Relaxed structures: Fd-3m HfW2(111) on Fm-3m Cu(111)

3 cells of HfW2(111) on 13 of Cu(111), with [1-21] along [3-41]; the film is strained by −1.7% and −1.7% in the plane and +1.1% along its normal. The learned potential PET-MAD placed the film on the substrate, for up to three pairs of terminations. DFT then relaxed up to 6 Å on each side of the interface, with the rest of the substrate held and the rest of the film rigid, and the same atoms of each slab alone.

The interface (78 Cu, 18 Hf and 36 W atoms), relaxed in r2SCAN+rVV10:
132
Lattice="-2.5239 8.7432 0 -6.3098 -6.5574 0 0 0 38.4" pbc="T T F"
Cu -6.309 -3.648 7.281
Cu -3.785 -3.648 7.281
Cu -7.571 -1.462 7.281
Cu -5.047 -1.462 7.281
Cu -2.523 -1.462 7.281
Cu -6.309 0.724 7.281
Cu -3.785 0.724 7.281
Cu -1.261 0.724 7.281
Cu -7.571 2.909 7.281
Cu -5.047 2.909 7.281
Cu -2.523 2.909 7.281
Cu -3.785 5.095 7.281
Cu -2.523 7.281 7.281
Cu -6.31 -5.106 9.309
Cu -5.048 -2.92 9.309
Cu -6.31 -0.734 9.309
Cu -3.786 -0.734 9.309
Cu -1.262 -0.734 9.309
Cu -7.572 1.452 9.309
Cu -5.048 1.452 9.309
Cu -2.524 1.452 9.309
Cu -6.31 3.638 9.309
Cu -3.786 3.638 9.309
Cu -1.262 3.638 9.309
Cu -5.048 5.823 9.309
Cu -2.524 5.823 9.309
Cu -5.043 -4.369 11.341
Cu -6.305 -2.184 11.341
Cu -3.781 -2.184 11.341
Cu -7.567 0.002 11.341
Cu -5.043 0.002 11.341
Cu -2.519 0.002 11.341
Cu -8.829 2.188 11.341
Cu -6.305 2.188 11.341
Cu -3.781 2.188 11.341
Cu -1.257 2.188 11.341
Cu -5.043 4.374 11.341
Cu -2.519 4.374 11.341
Cu -3.781 6.559 11.341
Cu -6.318 -3.63 13.391
Cu -3.785 -3.632 13.399
Cu -5.056 -1.456 13.388
Cu -2.521 -1.458 13.376
Cu -7.57 -1.45 13.39
Cu -6.322 0.74 13.398
Cu -3.8 0.728 13.392
Cu -1.28 0.736 13.378
Cu -7.578 2.935 13.389
Cu -5.05 2.921 13.409
Cu -2.531 2.915 13.4
Cu -3.782 5.106 13.392
Cu -2.524 7.308 13.376
Cu -6.376 -5.07 15.421
Cu -3.767 -0.768 15.419
Cu -1.27 -0.704 15.417
Cu -7.58 1.523 15.439
Cu -2.565 1.455 15.442
Cu -1.27 3.695 15.448
Cu -5.016 5.833 15.444
Cu -2.493 5.905 15.415
Cu -5.082 -2.905 15.456
Cu -6.29 -0.724 15.452
Cu -5.059 1.463 15.462
Cu -6.325 3.68 15.46
Cu -3.776 3.668 15.464
Cu -5.226 -4.414 17.461
Cu -3.797 -2.353 17.48
Cu -4.917 -0.093 17.457
Cu -2.515 -0.05 17.517
Cu -0.088 0.041 17.518
Cu -7.416 0.126 17.472
Cu -6.249 2.22 17.526
Cu -3.832 2.262 17.531
Cu -1.434 2.312 17.467
Cu -5.08 4.335 17.532
Cu -2.5 4.579 17.459
Cu -3.742 6.638 17.514
Cu -6.321 -2.159 18.611
W -7.583 2.236 19.744
W -4.406 5.49 19.743
W -4.388 -3.935 19.777
W -3.827 -1.351 19.794
W -5.743 0.417 19.769
W -3.175 1.1 19.754
W -0.565 1.817 19.779
W -2.518 3.614 19.776
W -1.963 6.151 19.784
Hf -6.321 -2.159 21.427
Hf -1.269 -0.708 21.353
Hf -5.055 2.941 21.358
W -3.374 -2.877 21.991
W -7.174 0.753 21.99
W -2.108 2.203 21.992
Hf -5.473 -5.074 22.515
Hf -4.222 0.03 22.518
Hf -2.96 5.122 22.515
W -4.85 -2.523 24.192
W -2.323 -1.794 24.183
W -6.744 -0.704 24.187
W -1.694 0.751 24.183
W -6.112 1.849 24.181
W -3.591 2.573 24.185
W -1.063 3.304 24.187
W -5.478 4.395 24.181
W -2.33 7.678 24.185
Hf -5.486 -5.073 25.848
Hf -4.224 0.027 25.848
Hf -2.962 5.127 25.848
W -6.327 -2.16 26.407
W -1.279 -0.703 26.407
W -5.065 2.94 26.407
Hf -3.383 -2.89 26.943
Hf -7.168 0.753 26.943
Hf -2.12 2.211 26.943
W -5.907 -3.619 28.603
W -5.274 -1.069 28.604
W -2.75 -0.341 28.603
W -0.226 0.388 28.604
W -4.645 1.481 28.603
W -6.535 3.302 28.603
W -4.012 4.031 28.604
W -1.488 4.759 28.603
W -3.383 6.581 28.603
Hf -3.384 -2.894 30.25
Hf -7.17 0.749 30.25
Hf -2.122 2.206 30.25
W -5.487 -5.078 30.771
W -4.225 0.022 30.771
W -2.963 5.122 30.771
Hf -6.332 -2.159 31.19
Hf -1.284 -0.702 31.19
Hf -5.07 2.941 31.19

The strained slab of Fd-3m HfW2(111) alone (18 Hf and 36 W atoms), relaxed in r2SCAN+rVV10:
54
Lattice="-2.5239 8.7432 0 -6.3098 -6.5574 0 0 0 25.6" pbc="T T F"
W -4.446 -4.006 7.091
W -3.821 -1.423 7.091
W -5.659 0.381 7.112
W -3.184 1.094 7.091
W -0.611 1.838 7.112
W -7.607 2.22 7.091
W -2.559 3.677 7.091
W -4.397 5.481 7.112
W -1.922 6.195 7.091
Hf -6.321 -2.17 8.622
Hf -1.273 -0.713 8.622
Hf -5.059 2.93 8.622
W -3.376 -2.898 9.256
W -7.162 0.745 9.256
W -2.114 2.202 9.256
Hf -5.479 -5.085 9.774
Hf -4.217 0.016 9.774
Hf -2.955 5.116 9.774
W -4.854 -2.533 11.451
W -2.324 -1.804 11.455
W -6.741 -0.714 11.455
W -1.693 0.743 11.455
W -6.109 1.839 11.455
W -3.592 2.567 11.451
W -1.062 3.296 11.455
W -5.479 4.386 11.455
W -2.33 7.667 11.451
Hf -5.484 -5.083 13.121
Hf -4.222 0.017 13.121
Hf -2.96 5.117 13.121
W -6.325 -2.169 13.68
W -1.278 -0.712 13.68
W -5.063 2.931 13.68
Hf -3.381 -2.899 14.217
Hf -7.167 0.744 14.217
Hf -2.119 2.201 14.217
W -5.905 -3.629 15.876
W -5.273 -1.079 15.877
W -2.748 -0.35 15.876
W -0.225 0.379 15.877
W -4.643 1.471 15.876
W -6.534 3.293 15.876
W -4.011 4.022 15.877
W -1.486 4.75 15.876
W -3.381 6.572 15.876
Hf -3.383 -2.903 17.524
Hf -7.169 0.739 17.524
Hf -2.121 2.197 17.524
W -5.486 -5.088 18.044
W -4.224 0.012 18.044
W -2.962 5.112 18.044
Hf -6.331 -2.169 18.463
Hf -1.283 -0.711 18.463
Hf -5.069 2.931 18.463

The interface (78 Cu, 18 Hf and 36 W atoms), relaxed in r2SCAN+rVV10:
132
Lattice="-2.5239 8.7432 0 -6.3098 -6.5574 0 0 0 38.4" pbc="T T F"
Cu -6.309 -3.648 7.437
Cu -3.785 -3.648 7.437
Cu -7.571 -1.462 7.437
Cu -5.047 -1.462 7.437
Cu -2.523 -1.462 7.437
Cu -6.309 0.724 7.437
Cu -3.785 0.724 7.437
Cu -1.261 0.724 7.437
Cu -7.571 2.909 7.437
Cu -5.047 2.909 7.437
Cu -2.523 2.909 7.437
Cu -3.785 5.095 7.437
Cu -2.523 7.281 7.437
Cu -6.31 -5.106 9.465
Cu -5.048 -2.92 9.465
Cu -6.31 -0.734 9.465
Cu -3.786 -0.734 9.465
Cu -1.262 -0.734 9.465
Cu -7.572 1.452 9.465
Cu -5.048 1.452 9.465
Cu -2.524 1.452 9.465
Cu -6.31 3.638 9.465
Cu -3.786 3.638 9.465
Cu -1.262 3.638 9.465
Cu -5.048 5.823 9.465
Cu -2.524 5.823 9.465
Cu -5.043 -4.369 11.497
Cu -6.305 -2.184 11.497
Cu -3.781 -2.184 11.497
Cu -7.567 0.002 11.497
Cu -5.043 0.002 11.497
Cu -2.519 0.002 11.497
Cu -8.829 2.188 11.497
Cu -6.305 2.188 11.497
Cu -3.781 2.188 11.497
Cu -1.257 2.188 11.497
Cu -5.043 4.374 11.497
Cu -2.519 4.374 11.497
Cu -3.781 6.559 11.497
Cu -3.755 -3.651 13.524
Cu -6.305 -3.646 13.528
Cu -7.585 -1.447 13.526
Cu -5.044 -1.439 13.518
Cu -6.306 0.769 13.522
Cu -2.553 2.913 13.525
Cu -2.528 -1.439 13.563
Cu -3.791 0.731 13.579
Cu -1.252 0.741 13.563
Cu -7.578 2.931 13.582
Cu -5.047 2.925 13.558
Cu -3.775 5.112 13.584
Cu -2.526 7.285 13.566
Cu -4.973 -2.91 15.476
Cu -6.337 -0.645 15.481
Cu -1.313 3.606 15.491
Cu -1.257 -0.705 15.61
Cu -7.574 1.458 15.611
Cu -5.046 1.495 15.635
Cu -2.515 1.485 15.599
Cu -6.297 3.653 15.641
Cu -3.798 3.659 15.645
Cu -5.059 5.872 15.609
Cu -6.301 -5.047 15.673
Cu -3.826 -0.718 15.654
Cu -2.505 5.823 15.671
Cu -6.3 -2.174 17.231
Cu -2.552 0.081 17.609
Cu -8.753 2.204 17.633
Cu -3.812 6.542 17.646
Cu -4.896 -4.157 17.684
Cu -5.271 0.049 17.662
Cu -3.752 2.121 17.715
Cu -6.388 2.215 17.724
Cu -2.437 4.175 17.706
Cu -4.993 4.49 17.69
Cu -3.812 -1.979 17.994
Cu -7.692 -0.091 17.981
Cu -1.095 2.143 17.995
Hf -6.319 -2.108 19.683
Hf -1.274 -0.639 19.75
Hf -5.042 2.997 19.789
W -5.501 -5.079 19.93
W -4.166 0.079 19.921
W -2.968 5.234 19.926
Hf -3.372 -2.846 20.645
Hf -7.159 0.816 20.634
Hf -2.125 2.267 20.643
W -5.901 -3.568 22.228
W -5.266 -1.013 22.226
W -2.751 -0.285 22.246
W -0.218 0.451 22.247
W -1.487 4.815 22.227
W -3.374 6.63 22.245
W -4.638 1.525 22.251
W -6.537 3.36 22.255
W -4.001 4.092 22.257
Hf -3.376 -2.833 23.891
Hf -7.16 0.804 23.888
Hf -2.111 2.266 23.892
W -6.322 -2.106 24.455
W -1.274 -0.65 24.463
W -5.061 2.992 24.469
Hf -5.476 -5.022 25.015
Hf -4.214 0.078 25.015
Hf -2.952 5.179 25.015
W -4.844 -2.472 26.671
W -2.32 -1.744 26.672
W -6.737 -0.652 26.673
W -1.689 0.805 26.673
W -6.106 1.899 26.672
W -3.583 2.629 26.671
W -1.058 3.356 26.672
W -5.475 4.448 26.673
W -2.321 7.729 26.671
Hf -5.475 -5.022 28.349
Hf -4.213 0.078 28.349
Hf -2.951 5.178 28.349
W -3.369 -2.837 28.865
W -7.155 0.806 28.865
W -2.107 2.263 28.865
Hf -6.315 -2.108 29.474
Hf -1.267 -0.651 29.474
Hf -5.053 2.992 29.474
W -4.428 -3.951 31.001
W -3.798 -1.365 30.999
W -5.66 0.437 31.002
W -3.166 1.149 31.001
W -0.613 1.894 31.002
W -7.584 2.278 30.999
W -2.536 3.735 30.999
W -4.398 5.537 31.002
W -1.904 6.249 31.001

The strained slab of Fd-3m HfW2(111) alone (18 Hf and 36 W atoms), relaxed in r2SCAN+rVV10:
54
Lattice="-2.5239 8.7432 0 -6.3098 -6.5574 0 0 0 25.6" pbc="T T F"
Hf -6.311 -2.111 7.092
Hf -1.263 -0.654 7.092
Hf -5.049 2.989 7.092
W -5.487 -5.021 7.522
W -4.225 0.079 7.522
W -2.963 5.18 7.522
Hf -3.38 -2.836 8.122
Hf -7.166 0.807 8.122
Hf -2.118 2.264 8.122
W -5.907 -3.564 9.714
W -5.275 -1.014 9.714
W -2.746 -0.286 9.711
W -0.228 0.443 9.714
W -4.645 1.536 9.714
W -6.532 3.357 9.711
W -4.013 4.087 9.714
W -1.484 4.814 9.711
W -3.383 6.636 9.714
Hf -3.378 -2.836 11.36
Hf -7.164 0.807 11.36
Hf -2.116 2.264 11.36
W -6.326 -2.107 11.916
W -1.278 -0.65 11.916
W -5.064 2.993 11.916
Hf -5.479 -5.022 12.476
Hf -4.217 0.078 12.476
Hf -2.955 5.178 12.476
W -4.848 -2.472 14.133
W -2.323 -1.745 14.134
W -6.74 -0.653 14.135
W -1.692 0.804 14.135
W -6.109 1.898 14.134
W -3.586 2.628 14.133
W -1.061 3.356 14.134
W -5.478 4.447 14.135
W -2.324 7.728 14.133
Hf -5.478 -5.023 15.81
Hf -4.216 0.077 15.81
Hf -2.954 5.178 15.81
W -3.373 -2.838 16.327
W -7.159 0.805 16.327
W -2.111 2.262 16.327
Hf -6.318 -2.109 16.935
Hf -1.27 -0.652 16.935
Hf -5.056 2.991 16.935
W -4.432 -3.952 18.462
W -3.801 -1.366 18.461
W -5.664 0.436 18.464
W -3.17 1.148 18.462
W -0.616 1.893 18.464
W -7.587 2.277 18.461
W -2.539 3.734 18.461
W -4.402 5.536 18.464
W -1.908 6.248 18.462

The interface (78 Cu, 18 Hf and 36 W atoms), relaxed in r2SCAN+rVV10:
132
Lattice="-2.5239 8.7432 0 -6.3098 -6.5574 0 0 0 38.4" pbc="T T F"
Cu -6.309 -3.648 7.111
Cu -3.785 -3.648 7.111
Cu -7.571 -1.462 7.111
Cu -5.047 -1.462 7.111
Cu -2.523 -1.462 7.111
Cu -6.309 0.724 7.111
Cu -3.785 0.724 7.111
Cu -1.261 0.724 7.111
Cu -7.571 2.909 7.111
Cu -5.047 2.909 7.111
Cu -2.523 2.909 7.111
Cu -3.785 5.095 7.111
Cu -2.523 7.281 7.111
Cu -6.31 -5.106 9.138
Cu -5.048 -2.92 9.138
Cu -6.31 -0.734 9.138
Cu -3.786 -0.734 9.138
Cu -1.262 -0.734 9.138
Cu -7.572 1.452 9.138
Cu -5.048 1.452 9.138
Cu -2.524 1.452 9.138
Cu -6.31 3.638 9.138
Cu -3.786 3.638 9.138
Cu -1.262 3.638 9.138
Cu -5.048 5.823 9.138
Cu -2.524 5.823 9.138
Cu -5.043 -4.369 11.171
Cu -6.305 -2.184 11.171
Cu -3.781 -2.184 11.171
Cu -7.567 0.002 11.171
Cu -5.043 0.002 11.171
Cu -2.519 0.002 11.171
Cu -8.829 2.188 11.171
Cu -6.305 2.188 11.171
Cu -3.781 2.188 11.171
Cu -1.257 2.188 11.171
Cu -5.043 4.374 11.171
Cu -2.519 4.374 11.171
Cu -3.781 6.559 11.171
Cu -6.243 -3.665 13.137
Cu -1.341 0.681 13.128
Cu -2.518 3.013 13.148
Cu -7.57 -1.385 13.232
Cu -3.851 0.696 13.22
Cu -7.521 2.884 13.199
Cu -2.509 7.296 13.245
Cu -3.757 -3.661 13.268
Cu -2.591 -1.468 13.275
Cu -5.076 -1.443 13.278
Cu -6.31 0.732 13.301
Cu -5.047 2.907 13.258
Cu -3.778 5.165 13.274
Cu -6.419 -5.274 14.996
Cu -2.639 1.647 15.019
Cu -7.3 -2.877 15.062
Cu -1.217 -0.875 15.22
Cu -4.904 -2.768 15.29
Cu -3.922 3.701 15.251
Cu -7.589 1.442 15.39
Cu -5.055 1.488 15.397
Cu -6.425 3.693 15.442
Cu -5.037 5.848 15.386
Cu -6.256 -0.692 15.458
Cu -3.661 -0.6 15.609
Cu -2.479 5.693 15.572
Cu -1.742 0.718 16.845
Cu -5.863 -4.22 16.885
Cu -2.255 3.334 16.862
Cu -6.28 2.197 17.41
Cu -3.842 -2.344 17.543
Cu -7.521 0.135 17.508
Cu -4.838 4.481 17.467
Cu -3.923 6.763 17.476
Cu -5.149 0.083 17.574
Cu -6.193 -2.121 17.978
Cu -3.953 2.378 18.173
Cu -2.532 8.59 18.177
Cu -1.188 2.191 18.579
Hf -3.034 -0.047 18.949
Hf -2.314 4.908 18.929
Hf -7.141 3.938 19.031
W -5.873 -0.72 20.268
W -7.72 1.091 20.354
W -5.217 1.788 20.357
W -3.903 6.917 20.423
W -3.944 -2.46 20.472
W -4.62 4.329 20.47
W -6.465 -3.177 20.583
W -0.726 0.699 20.609
W -2.76 2.524 20.594
Hf -3.322 -0.008 22.115
Hf -7.096 3.656 22.139
Hf -2.081 5.112 22.107
W -6.262 0.723 22.637
W -1.214 2.197 22.724
W -4.998 5.837 22.688
Hf -5.419 -2.164 23.226
Hf -4.178 2.911 23.235
Hf -2.886 8.003 23.231
W -6.056 -4.731 24.89
W -2.902 -1.454 24.891
W -7.318 -0.361 24.892
W -4.794 0.369 24.89
W -2.27 1.096 24.892
W -6.688 2.189 24.891
W -1.64 3.647 24.891
W -6.056 4.739 24.892
W -3.532 5.47 24.89
Hf -5.423 -2.182 26.558
Hf -4.161 2.918 26.558
Hf -2.899 8.018 26.558
W -3.32 0.004 27.096
W -7.106 3.647 27.096
W -2.058 5.104 27.096
Hf -6.264 0.733 27.639
Hf -1.216 2.19 27.639
Hf -5.002 5.833 27.639
W -4.998 -3.646 29.317
W -6.901 -1.814 29.318
W -4.365 -1.084 29.321
W -1.853 -0.357 29.318
W -3.736 1.454 29.317
W -8.151 2.559 29.321
W -5.639 3.286 29.318
W -3.103 4.017 29.321
W -2.474 6.554 29.317
Hf -6.263 0.739 30.835
Hf -1.215 2.196 30.835
Hf -5.001 5.839 30.835
W -5.425 -2.174 31.351
W -4.163 2.926 31.351
W -2.901 8.026 31.351

The strained slab of Fd-3m HfW2(111) alone (18 Hf and 36 W atoms), relaxed in r2SCAN+rVV10:
54
Lattice="-2.5239 8.7432 0 -6.3098 -6.5574 0 0 0 25.6" pbc="T T F"
Hf -3.314 -0.009 6.646
Hf -7.1 3.634 6.646
Hf -2.053 5.091 6.646
W -6.461 -3.272 8.036
W -5.838 -0.756 8.037
W -0.791 0.701 8.037
W -5.199 1.829 8.036
W -4.577 4.344 8.037
W -3.937 6.929 8.036
W -3.967 -2.554 8.055
W -7.753 1.089 8.055
W -2.705 2.546 8.055
Hf -3.323 -0.007 9.708
Hf -7.109 3.636 9.708
Hf -2.061 5.093 9.708
W -6.262 0.72 10.265
W -1.214 2.177 10.265
W -5 5.82 10.265
Hf -5.419 -2.195 10.801
Hf -4.157 2.905 10.801
Hf -2.895 8.005 10.801
W -6.053 -4.743 12.468
W -2.899 -1.466 12.469
W -7.315 -0.374 12.47
W -4.791 0.357 12.468
W -2.267 1.084 12.47
W -6.685 2.177 12.469
W -1.637 3.634 12.469
W -6.053 4.727 12.47
W -3.529 5.457 12.468
Hf -5.42 -2.194 14.136
Hf -4.159 2.906 14.136
Hf -2.897 8.006 14.136
W -3.317 -0.008 14.673
W -7.103 3.635 14.673
W -2.055 5.092 14.673
Hf -6.262 0.72 15.216
Hf -1.214 2.178 15.216
Hf -5 5.821 15.216
W -4.995 -3.659 16.895
W -6.898 -1.826 16.895
W -4.362 -1.096 16.899
W -1.85 -0.369 16.895
W -3.733 1.442 16.895
W -8.148 2.547 16.899
W -5.636 3.274 16.895
W -3.1 4.004 16.899
W -2.471 6.542 16.895
Hf -6.26 0.726 18.413
Hf -1.212 2.183 18.413
Hf -4.998 5.826 18.413
W -5.422 -2.186 18.929
W -4.16 2.914 18.929
W -2.898 8.014 18.929
